Relaxed structures from a DFT study of Ta on Ir's site at the 1/2⟨110⟩ edge dislocation in Ir (Fm-3m)

They can include metastable forms and reference structures, such as a clean host or a free molecule. Learned potentials proposed many of the starting structures, and made any amorphous part.

The defect in the dipole's cell (Ir743Ta), relaxed in PBEsol with the first 502 atoms held:
744
Lattice="42.242 0 0 0.0701 26.5451 2.3458 0 0 9.383" pbc="T T T"
Ir 19.674 1.133 0.743
Ir 2.668 1.22 0.73
Ir 16.853 1.278 0.72
Ir 5.489 1.352 0.706
Ir 8.315 1.439 0.677
Ir 11.181 1.449 0.669
Ir 14.026 1.4 0.69
Ir 28.224 7.383 0.734
Ir 25.526 7.457 0.736
Ir 22.84 7.565 0.741
Ir 41.702 7.654 0.747
Ir 30.897 0.72 0.81
Ir 33.708 0.748 0.805
Ir 28.086 0.762 0.802
Ir 36.507 0.834 0.788
Ir 25.286 0.861 0.784
Ir 22.484 0.992 0.763
Ir 39.303 0.955 0.769
Ir 42.103 1.085 0.75
Ir 20.177 7.7 0.76
Ir 2.107 7.796 0.775
Ir 17.555 7.863 0.803
Ir 4.707 7.96 0.83
Ir 7.276 8.044 0.896
Ir 9.841 8.022 0.949
Ir 12.414 8.031 0.931
Ir 14.977 8.009 0.867
Ir 6.8 3.602 1.431
Ir 9.733 3.622 1.377
Ir 12.665 3.618 1.392
Ir 26.747 3.003 1.547
Ir 23.969 3.109 1.533
Ir 37.836 3.08 1.538
Ir 21.181 3.238 1.515
Ir 40.616 3.198 1.523
Ir 1.162 3.329 1.503
Ir 18.383 3.382 1.49
Ir 3.962 3.468 1.474
Ir 15.565 3.534 1.456
Ir 24.257 9.728 1.515
Ir 21.604 9.854 1.529
Ir 21.813 16.566 1.547
Ir 29.52 2.937 1.554
Ir 32.292 2.931 1.555
Ir 35.063 2.984 1.55
Ir 18.97 10.005 1.554
Ir 3.313 10.1 1.57
Ir 5.931 10.223 1.606
Ir 13.737 10.248 1.623
Ir 16.351 10.158 1.589
Ir 8.541 10.271 1.633
Ir 11.137 10.272 1.638
Ir 19.172 16.71 1.567
Ir 16.514 16.827 1.579
Ir 5.818 16.881 1.584
Ir 8.494 16.936 1.588
Ir 11.169 16.945 1.59
Ir 13.844 16.908 1.586
Ir 8.284 5.759 2.011
Ir 11.192 5.761 1.983
Ir 14.15 5.728 2.069
Ir 17.116 5.632 2.23
Ir 5.264 5.703 2.182
Ir 30.916 5.138 2.314
Ir 25.435 5.249 2.306
Ir 28.178 5.171 2.312
Ir 33.652 5.159 2.313
Ir 36.393 5.227 2.308
Ir 39.138 5.327 2.3
Ir 22.684 5.359 2.296
Ir 41.892 5.447 2.288
Ir 19.923 5.49 2.277
Ir 2.424 5.579 2.26
Ir 22.99 12.017 2.301
Ir 20.355 12.164 2.323
Ir 23.235 18.714 2.306
Ir 20.597 18.867 2.339
Ir 21.048 25.434 2.341
Ir 40.864 25.39 2.347
Ir 1.424 25.523 2.329
Ir 4.221 25.648 2.309
Ir 18.241 25.573 2.321
Ir 7.017 25.749 2.291
Ir 15.44 25.696 2.301
Ir 9.823 25.798 2.282
Ir 12.638 25.779 2.285
Ir 17.726 12.317 2.352
Ir 4.569 12.395 2.368
Ir 15.094 12.433 2.383
Ir 7.204 12.476 2.398
Ir 9.835 12.503 2.415
Ir 12.462 12.49 2.409
Ir 17.926 18.993 2.353
Ir 4.428 19.056 2.357
Ir 7.128 19.131 2.358
Ir 15.235 19.091 2.356
Ir 9.832 19.166 2.358
Ir 12.534 19.152 2.358
Ir 26.69 25.154 2.39
Ir 23.864 25.29 2.364
Ir 6.901 1.404 3.036
Ir 12.611 1.437 3.022
Ir 9.741 1.451 3.015
Ir 26.686 0.806 3.139
Ir 35.109 0.785 3.143
Ir 23.885 0.924 3.119
Ir 37.904 0.892 3.124
Ir 40.702 1.019 3.105
Ir 21.08 1.062 3.099
Ir 1.263 1.153 3.086
Ir 18.266 1.205 3.077
Ir 4.078 1.289 3.065
Ir 15.44 1.345 3.052
Ir 26.874 7.415 3.08
Ir 24.181 7.507 3.083
Ir 21.505 7.63 3.094
Ir 0.788 7.722 3.104
Ir 18.86 7.777 3.123
Ir 3.413 7.877 3.145
Ir 21.742 14.33 3.109
Ir 19.109 14.479 3.132
Ir 16.465 14.604 3.149
Ir 19.435 21.139 3.143
Ir 2.979 21.211 3.135
Ir 5.723 21.307 3.128
Ir 13.938 21.339 3.125
Ir 16.682 21.254 3.132
Ir 8.463 21.368 3.123
Ir 11.2 21.38 3.123
Ir 29.49 0.733 3.153
Ir 32.305 0.725 3.155
Ir 16.264 7.949 3.179
Ir 5.994 8.019 3.209
Ir 13.695 8.034 3.247
Ir 5.849 14.661 3.157
Ir 8.505 14.715 3.168
Ir 11.159 14.723 3.171
Ir 13.813 14.687 3.163
Ir 25.017 20.865 3.222
Ir 22.2 21.005 3.166
Ir 8.557 8.041 3.273
Ir 11.129 8.018 3.297
Ir 8.262 3.624 3.741
Ir 11.193 3.619 3.722
Ir 19.783 3.308 3.849
Ir 2.56 3.398 3.836
Ir 5.374 3.54 3.803
Ir 16.979 3.456 3.82
Ir 14.134 3.597 3.773
Ir 30.906 2.926 3.9
Ir 28.134 2.964 3.897
Ir 33.677 2.951 3.899
Ir 36.449 3.028 3.89
Ir 25.36 3.052 3.886
Ir 39.225 3.137 3.877
Ir 22.576 3.172 3.871
Ir 42.009 3.262 3.859
Ir 25.59 9.676 3.856
Ir 22.928 9.787 3.867
Ir 20.285 9.927 3.886
Ir 2.001 10.024 3.9
Ir 17.659 10.085 3.916
Ir 4.623 10.17 3.934
Ir 23.126 16.487 3.878
Ir 20.495 16.641 3.904
Ir 4.482 16.838 3.927
Ir 17.845 16.773 3.92
Ir 7.156 16.914 3.933
Ir 9.832 16.946 3.935
Ir 12.507 16.933 3.934
Ir 15.18 16.873 3.929
Ir 1.507 23.342 3.911
Ir 20.944 23.258 3.926
Ir 18.154 23.39 3.906
Ir 4.286 23.459 3.897
Ir 7.058 23.548 3.886
Ir 15.374 23.501 3.892
Ir 9.83 23.593 3.882
Ir 12.601 23.575 3.884
Ir 15.043 10.213 3.953
Ir 7.238 10.257 3.968
Ir 9.84 10.274 3.984
Ir 12.435 10.265 3.979
Ir 23.743 23.113 3.952
Ir 9.744 5.763 4.33
Ir 6.777 5.737 4.43
Ir 12.648 5.752 4.35
Ir 15.676 5.691 4.517
Ir 24.061 5.301 4.647
Ir 37.765 5.274 4.65
Ir 21.305 5.423 4.634
Ir 40.514 5.385 4.641
Ir 1.031 5.513 4.623
Ir 3.833 5.646 4.58
Ir 18.526 5.561 4.604
Ir 24.311 11.953 4.638
Ir 5.619 25.703 4.646
Ir 14.04 25.745 4.637
Ir 8.418 25.781 4.63
Ir 11.232 25.798 4.628
Ir 29.547 5.148 4.66
Ir 32.284 5.142 4.66
Ir 26.807 5.205 4.655
Ir 35.022 5.188 4.657
Ir 21.671 12.089 4.657
Ir 19.04 12.241 4.683
Ir 3.253 12.332 4.699
Ir 5.886 12.443 4.729
Ir 16.41 12.382 4.713
Ir 13.778 12.468 4.744
Ir 21.922 18.794 4.672
Ir 19.265 18.933 4.693
Ir 16.582 19.046 4.701
Ir 5.777 19.098 4.703
Ir 13.885 19.127 4.703
Ir 8.48 19.154 4.704
Ir 11.183 19.165 4.704
Ir 25.277 25.217 4.721
Ir 22.454 25.363 4.698
Ir 19.644 25.504 4.677
Ir 42.266 25.457 4.684
Ir 2.823 25.587 4.665
Ir 16.84 25.638 4.656
Ir 8.52 12.495 4.755
Ir 11.148 12.501 4.761
Ir 28.104 25.104 4.752
Ir 19.675 1.132 5.434
Ir 42.103 1.085 5.442
Ir 2.668 1.22 5.422
Ir 16.853 1.279 5.411
Ir 5.489 1.353 5.398
Ir 8.315 1.439 5.369
Ir 11.181 1.449 5.36
Ir 14.027 1.4 5.381
Ir 28.224 7.383 5.425
Ir 25.526 7.457 5.427
Ir 22.84 7.565 5.433
Ir 41.702 7.653 5.439
Ir 23.057 14.252 5.441
Ir 30.897 0.719 5.501
Ir 33.708 0.748 5.496
Ir 28.086 0.762 5.494
Ir 36.507 0.834 5.479
Ir 25.286 0.861 5.475
Ir 22.484 0.992 5.455
Ir 39.303 0.955 5.46
Ir 20.177 7.7 5.451
Ir 2.107 7.796 5.467
Ir 17.555 7.863 5.494
Ir 4.706 7.96 5.521
Ir 20.427 14.406 5.467
Ir 17.789 14.546 5.487
Ir 4.521 14.617 5.497
Ir 7.177 14.694 5.509
Ir 9.832 14.725 5.517
Ir 12.485 14.711 5.514
Ir 15.139 14.652 5.502
Ir 23.603 20.935 5.532
Ir 20.814 21.075 5.497
Ir 18.057 21.2 5.483
Ir 4.352 21.263 5.477
Ir 7.094 21.343 5.471
Ir 15.309 21.3 5.474
Ir 9.832 21.38 5.468
Ir 12.568 21.366 5.469
Ir 7.276 8.044 5.588
Ir 9.841 8.022 5.641
Ir 12.414 8.031 5.622
Ir 14.977 8.009 5.559
Ir 15.564 3.534 6.148
Ir 6.8 3.602 6.122
Ir 9.733 3.622 6.068
Ir 12.665 3.618 6.084
Ir 29.52 2.937 6.245
Ir 32.292 2.931 6.246
Ir 26.747 3.003 6.238
Ir 35.063 2.984 6.241
Ir 23.969 3.109 6.225
Ir 37.836 3.08 6.229
Ir 21.181 3.238 6.207
Ir 40.616 3.198 6.214
Ir 1.162 3.329 6.194
Ir 18.384 3.381 6.181
Ir 3.962 3.468 6.166
Ir 24.257 9.728 6.206
Ir 21.604 9.854 6.221
Ir 18.97 10.005 6.245
Ir 21.813 16.566 6.238
Ir 2.897 23.403 6.249
Ir 16.763 23.449 6.244
Ir 5.673 23.508 6.236
Ir 13.988 23.544 6.232
Ir 8.444 23.577 6.229
Ir 11.215 23.592 6.228
Ir 3.313 10.1 6.262
Ir 5.931 10.223 6.298
Ir 13.737 10.248 6.314
Ir 16.351 10.158 6.28
Ir 8.541 10.271 6.324
Ir 11.137 10.272 6.33
Ir 19.172 16.71 6.259
Ir 16.514 16.827 6.271
Ir 5.818 16.881 6.276
Ir 8.494 16.936 6.28
Ir 11.169 16.945 6.281
Ir 13.844 16.908 6.277
Ir 25.15 23.037 6.315
Ir 22.343 23.187 6.283
Ir 19.548 23.326 6.261
Ir 8.284 5.759 6.702
Ir 11.192 5.761 6.675
Ir 14.15 5.728 6.76
Ir 17.116 5.632 6.922
Ir 5.264 5.703 6.873
Ir 30.916 5.138 7.006
Ir 25.435 5.249 6.998
Ir 28.178 5.17 7.004
Ir 33.652 5.159 7.005
Ir 36.393 5.227 7
Ir 39.138 5.327 6.992
Ir 22.684 5.359 6.987
Ir 41.892 5.447 6.98
Ir 19.923 5.49 6.968
Ir 2.424 5.579 6.952
Ir 22.99 12.017 6.993
Ir 20.355 12.164 7.015
Ir 17.726 12.317 7.043
Ir 23.235 18.714 6.997
Ir 20.597 18.867 7.031
Ir 17.926 18.993 7.044
Ir 4.428 19.056 7.048
Ir 7.128 19.131 7.049
Ir 15.235 19.091 7.048
Ir 9.832 19.166 7.05
Ir 12.534 19.152 7.049
Ir 21.048 25.434 7.033
Ir 40.864 25.39 7.039
Ir 1.424 25.523 7.02
Ir 4.221 25.648 7.001
Ir 18.241 25.573 7.013
Ir 7.017 25.749 6.983
Ir 15.441 25.696 6.992
Ir 9.823 25.798 6.973
Ir 12.638 25.779 6.977
Ir 4.569 12.395 7.059
Ir 15.094 12.433 7.075
Ir 7.204 12.476 7.089
Ir 9.835 12.503 7.106
Ir 12.462 12.49 7.101
Ir 26.691 25.154 7.082
Ir 23.864 25.29 7.055
Ir 15.44 1.345 7.743
Ir 6.901 1.405 7.728
Ir 12.611 1.437 7.714
Ir 9.741 1.451 7.706
Ir 29.49 0.733 7.845
Ir 32.305 0.726 7.846
Ir 26.686 0.806 7.831
Ir 35.109 0.785 7.834
Ir 23.885 0.924 7.811
Ir 37.904 0.892 7.816
Ir 40.702 1.019 7.797
Ir 21.08 1.062 7.791
Ir 1.264 1.153 7.778
Ir 18.266 1.205 7.769
Ir 4.078 1.289 7.756
Ir 26.874 7.415 7.772
Ir 24.181 7.507 7.775
Ir 21.505 7.63 7.786
Ir 0.788 7.722 7.796
Ir 18.86 7.777 7.815
Ir 3.413 7.877 7.837
Ir 21.742 14.33 7.801
Ir 19.109 14.479 7.824
Ir 16.465 14.604 7.841
Ir 5.849 14.661 7.849
Ir 19.435 21.139 7.835
Ir 2.979 21.211 7.827
Ir 5.723 21.307 7.819
Ir 13.938 21.339 7.817
Ir 16.682 21.254 7.824
Ir 8.463 21.368 7.815
Ir 11.2 21.38 7.814
Ir 16.264 7.949 7.87
Ir 5.994 8.019 7.9
Ir 13.695 8.034 7.938
Ir 8.505 14.715 7.86
Ir 11.159 14.723 7.863
Ir 13.813 14.687 7.855
Ir 25.017 20.865 7.913
Ir 22.2 21.005 7.857
Ir 8.558 8.041 7.964
Ir 11.129 8.018 7.988
Ir 8.262 3.625 8.433
Ir 11.194 3.619 8.413
Ir 19.783 3.308 8.541
Ir 2.56 3.398 8.527
Ir 5.374 3.54 8.494
Ir 16.979 3.456 8.511
Ir 14.134 3.597 8.465
Ir 25.59 9.676 8.547
Ir 30.906 2.926 8.592
Ir 28.134 2.964 8.589
Ir 33.677 2.951 8.591
Ir 36.449 3.028 8.582
Ir 25.359 3.052 8.578
Ir 39.225 3.137 8.568
Ir 22.576 3.172 8.562
Ir 42.009 3.262 8.551
Ir 22.928 9.787 8.558
Ir 20.285 9.927 8.577
Ir 2.001 10.024 8.591
Ir 17.659 10.085 8.608
Ir 4.623 10.17 8.625
Ir 15.043 10.213 8.644
Ir 23.126 16.487 8.569
Ir 20.495 16.641 8.596
Ir 4.482 16.838 8.619
Ir 17.845 16.773 8.612
Ir 7.156 16.914 8.624
Ir 9.832 16.946 8.627
Ir 12.507 16.933 8.625
Ir 15.18 16.873 8.62
Ir 23.743 23.113 8.644
Ir 1.507 23.342 8.603
Ir 20.944 23.258 8.617
Ir 18.154 23.39 8.598
Ir 4.286 23.459 8.588
Ir 7.058 23.548 8.577
Ir 15.374 23.501 8.583
Ir 9.83 23.593 8.574
Ir 12.601 23.575 8.575
Ir 7.238 10.257 8.659
Ir 9.84 10.274 8.675
Ir 12.435 10.265 8.671
Ir 9.744 5.764 9.022
Ir 12.648 5.752 9.041
Ir 6.776 5.737 9.122
Ir 15.676 5.691 9.209
Ir 26.807 5.205 9.347
Ir 35.022 5.188 9.348
Ir 24.061 5.301 9.339
Ir 37.765 5.274 9.342
Ir 21.305 5.423 9.326
Ir 40.515 5.385 9.332
Ir 1.031 5.513 9.315
Ir 3.833 5.646 9.271
Ir 18.526 5.561 9.295
Ir 24.311 11.953 9.33
Ir 21.671 12.089 9.349
Ir 16.84 25.638 9.348
Ir 5.619 25.703 9.337
Ir 14.04 25.745 9.329
Ir 8.418 25.781 9.322
Ir 11.232 25.798 9.319
Ir 29.547 5.148 9.351
Ir 32.284 5.142 9.352
Ir 19.04 12.241 9.374
Ir 3.253 12.332 9.39
Ir 5.886 12.443 9.421
Ir 16.41 12.382 9.404
Ir 8.52 12.495 9.446
Ir 13.777 12.468 9.436
Ir 21.922 18.794 9.363
Ir 19.265 18.933 9.385
Ir 16.582 19.046 9.392
Ir 5.777 19.098 9.395
Ir 13.885 19.127 9.395
Ir 8.48 19.154 9.395
Ir 11.183 19.165 9.395
Ir 28.104 25.105 9.444
Ir 25.277 25.217 9.413
Ir 22.454 25.363 9.389
Ir 19.644 25.504 9.369
Ir 42.266 25.457 9.375
Ir 2.823 25.587 9.356
Ir 11.148 12.501 9.452
Ir 23.057 14.252 10.132
Ir 20.427 14.406 10.159
Ir 17.789 14.546 10.179
Ir 4.521 14.617 10.188
Ir 7.177 14.694 10.201
Ir 9.832 14.725 10.209
Ir 12.485 14.711 10.206
Ir 15.139 14.652 10.194
Ir 23.603 20.935 10.224
Ir 20.814 21.075 10.189
Ir 18.057 21.2 10.175
Ir 4.352 21.263 10.168
Ir 7.094 21.343 10.162
Ir 15.309 21.3 10.166
Ir 9.832 21.38 10.16
Ir 12.568 21.366 10.161
Ir 2.897 23.403 10.941
Ir 16.763 23.449 10.936
Ir 5.673 23.508 10.928
Ir 13.988 23.544 10.924
Ir 8.444 23.577 10.92
Ir 11.215 23.592 10.92
Ir 25.15 23.037 11.006
Ir 22.343 23.187 10.975
Ir 19.548 23.326 10.952
Ir 30.926 7.352 0.733
Ir 33.63 7.372 0.733
Ir 36.331 7.435 0.734
Ir 39.026 7.53 0.736
Ir 32.245 16.247 1.45
Ir 26.924 9.633 1.507
Ir 29.598 9.582 1.502
Ir 32.273 9.573 1.504
Ir 34.949 9.62 1.506
Ir 37.621 9.694 1.513
Ir 40.284 9.812 1.522
Ir 0.686 9.949 1.541
Ir 27.051 16.292 1.477
Ir 29.636 16.252 1.454
Ta 34.853 16.3 1.466
Ir 24.438 16.408 1.514
Ir 37.476 16.37 1.506
Ir 40.119 16.522 1.541
Ir 0.493 16.663 1.563
Ir 3.147 16.787 1.577
Ir 30.948 18.503 2.137
Ir 25.821 18.547 2.247
Ir 28.384 18.488 2.18
Ir 33.508 18.486 2.19
Ir 36.104 18.53 2.23
Ir 28.288 11.823 2.271
Ir 30.944 11.797 2.264
Ir 33.598 11.813 2.27
Ir 25.635 11.897 2.285
Ir 36.252 11.875 2.282
Ir 38.902 11.979 2.294
Ir 41.545 12.114 2.314
Ir 1.937 12.26 2.338
Ir 38.691 18.664 2.298
Ir 41.319 18.824 2.337
Ir 1.742 18.95 2.352
Ir 29.522 25.078 2.418
Ir 32.393 25.074 2.421
Ir 35.229 25.134 2.396
Ir 38.052 25.254 2.368
Ir 29.635 14.028 3.021
Ir 32.264 14.021 3.023
Ir 27.003 14.072 3.047
Ir 34.895 14.058 3.042
Ir 29.575 7.362 3.079
Ir 32.278 7.355 3.079
Ir 34.981 7.398 3.079
Ir 37.68 7.478 3.08
Ir 40.367 7.589 3.086
Ir 37.529 14.145 3.072
Ir 24.371 14.179 3.079
Ir 40.162 14.285 3.098
Ir 0.556 14.428 3.124
Ir 3.198 14.56 3.143
Ir 0.227 21.095 3.147
Ir 39.697 20.964 3.173
Ir 36.876 20.862 3.256
Ir 28.019 20.783 3.397
Ir 33.887 20.778 3.41
Ir 30.952 20.759 3.455
Ir 28.261 9.601 3.85
Ir 30.935 9.573 3.847
Ir 33.61 9.587 3.849
Ir 30.951 16.248 3.797
Ir 25.742 16.341 3.842
Ir 28.351 16.265 3.811
Ir 33.553 16.26 3.801
Ir 36.166 16.317 3.834
Ir 36.287 9.648 3.853
Ir 38.954 9.751 3.861
Ir 41.608 9.878 3.875
Ir 38.785 16.445 3.871
Ir 41.419 16.594 3.901
Ir 1.821 16.728 3.917
Ir 40.963 23.214 3.931
Ir 35.336 22.949 4.001
Ir 26.57 22.961 3.988
Ir 38.164 23.077 3.959
Ir 29.487 22.901 4.054
Ir 32.414 22.899 4.055
Ir 29.669 18.495 4.497
Ir 32.24 18.49 4.499
Ir 34.814 18.484 4.545
Ir 29.615 11.803 4.612
Ir 32.271 11.799 4.611
Ir 34.925 11.814 4.636
Ir 26.962 11.855 4.623
Ir 37.578 11.921 4.633
Ir 40.227 12.043 4.649
Ir 27.107 18.5 4.558
Ir 24.534 18.626 4.624
Ir 37.39 18.591 4.612
Ir 0.62 12.187 4.671
Ir 39.994 18.748 4.664
Ir 0.405 18.889 4.692
Ir 3.083 19.007 4.701
Ir 36.643 25.19 4.727
Ir 39.459 25.322 4.703
Ir 30.957 25.071 4.769
Ir 33.815 25.091 4.757
Ir 30.926 7.353 5.424
Ir 33.629 7.371 5.425
Ir 36.332 7.433 5.425
Ir 39.026 7.531 5.427
Ir 28.32 14.043 5.379
Ir 30.95 14.019 5.364
Ir 33.58 14.031 5.378
Ir 25.687 14.118 5.409
Ir 36.213 14.094 5.403
Ir 38.847 14.208 5.43
Ir 41.48 14.356 5.459
Ir 1.875 14.497 5.48
Ir 38.3 20.898 5.544
Ir 41.089 21.029 5.502
Ir 1.604 21.156 5.486
Ir 26.487 20.816 5.645
Ir 35.385 20.795 5.673
Ir 29.501 20.763 5.791
Ir 32.398 20.761 5.785
Ir 32.233 16.249 6.142
Ir 29.649 16.253 6.146
Ir 26.924 9.633 6.198
Ir 29.597 9.581 6.193
Ir 32.272 9.575 6.193
Ir 34.949 9.614 6.197
Ir 37.622 9.697 6.202
Ir 40.284 9.811 6.213
Ir 0.686 9.949 6.232
Ir 27.047 16.293 6.169
Ir 34.857 16.274 6.163
Ir 24.434 16.408 6.206
Ir 37.495 16.374 6.196
Ir 40.106 16.521 6.232
Ir 0.498 16.664 6.255
Ir 3.151 16.787 6.268
Ir 36.757 23.004 6.323
Ir 39.567 23.146 6.29
Ir 0.115 23.28 6.267
Ir 28.012 22.911 6.368
Ir 30.95 22.903 6.406
Ir 33.884 22.902 6.379
Ir 30.958 18.505 6.832
Ir 25.823 18.547 6.937
Ir 28.389 18.486 6.872
Ir 33.532 18.476 6.86
Ir 36.101 18.512 6.922
Ir 28.288 11.823 6.963
Ir 30.942 11.795 6.955
Ir 33.596 11.811 6.968
Ir 25.635 11.897 6.976
Ir 36.254 11.873 6.977
Ir 38.906 11.978 6.985
Ir 41.546 12.113 7.005
Ir 1.937 12.26 7.03
Ir 38.685 18.67 6.99
Ir 41.317 18.821 7.028
Ir 1.741 18.95 7.043
Ir 29.522 25.078 7.109
Ir 32.394 25.074 7.111
Ir 35.229 25.133 7.087
Ir 38.052 25.253 7.061
Ir 29.636 14.027 7.716
Ir 32.263 14.018 7.716
Ir 27.003 14.072 7.738
Ir 34.896 14.057 7.733
Ir 29.576 7.364 7.771
Ir 32.277 7.355 7.77
Ir 34.981 7.399 7.769
Ir 37.681 7.478 7.772
Ir 40.366 7.592 7.778
Ir 37.533 14.139 7.764
Ir 24.371 14.179 7.77
Ir 40.163 14.282 7.792
Ir 0.556 14.428 7.816
Ir 3.197 14.561 7.834
Ir 0.226 21.094 7.838
Ir 36.872 20.829 7.931
Ir 39.701 20.963 7.865
Ir 28.018 20.783 8.089
Ir 30.956 20.76 8.147
Ir 33.837 20.782 8.097
Ir 28.26 9.601 8.541
Ir 30.935 9.572 8.538
Ir 33.612 9.586 8.541
Ir 36.285 9.648 8.545
Ir 30.955 16.247 8.487
Ir 25.742 16.341 8.532
Ir 28.352 16.264 8.497
Ir 33.551 16.255 8.495
Ir 36.168 16.31 8.527
Ir 38.954 9.752 8.553
Ir 41.609 9.878 8.567
Ir 38.786 16.442 8.56
Ir 41.419 16.593 8.588
Ir 1.822 16.728 8.608
Ir 40.962 23.213 8.623
Ir 29.489 22.901 8.744
Ir 32.402 22.913 8.747
Ir 35.333 22.934 8.688
Ir 26.569 22.961 8.68
Ir 38.164 23.073 8.651
Ir 27.109 18.5 9.248
Ir 29.673 18.487 9.193
Ir 32.254 18.502 9.183
Ir 34.828 18.487 9.237
Ir 29.613 11.803 9.304
Ir 32.259 11.775 9.299
Ir 34.924 11.839 9.314
Ir 26.96 11.853 9.314
Ir 37.589 11.899 9.32
Ir 40.228 12.044 9.341
Ir 24.534 18.626 9.315
Ir 37.391 18.583 9.308
Ir 0.622 12.185 9.362
Ir 39.997 18.746 9.359
Ir 0.406 18.889 9.383
Ir 3.083 19.007 9.392
Ir 33.817 25.093 9.447
Ir 36.64 25.188 9.417
Ir 39.459 25.322 9.395
Ir 30.955 25.073 9.463
Ir 28.318 14.039 10.069
Ir 30.949 14.015 10.056
Ir 33.58 14.038 10.069
Ir 25.686 14.118 10.101
Ir 36.215 14.088 10.094
Ir 38.848 14.208 10.122
Ir 41.481 14.353 10.149
Ir 1.876 14.497 10.172
Ir 38.289 20.894 10.237
Ir 41.088 21.029 10.195
Ir 1.604 21.155 10.178
Ir 26.486 20.815 10.335
Ir 35.376 20.796 10.364
Ir 29.503 20.762 10.479
Ir 32.397 20.76 10.486
Ir 36.755 23.005 11.01
Ir 39.565 23.144 10.98
Ir 0.115 23.28 10.958
Ir 28.012 22.91 11.058
Ir 30.953 22.902 11.101
Ir 33.885 22.905 11.066
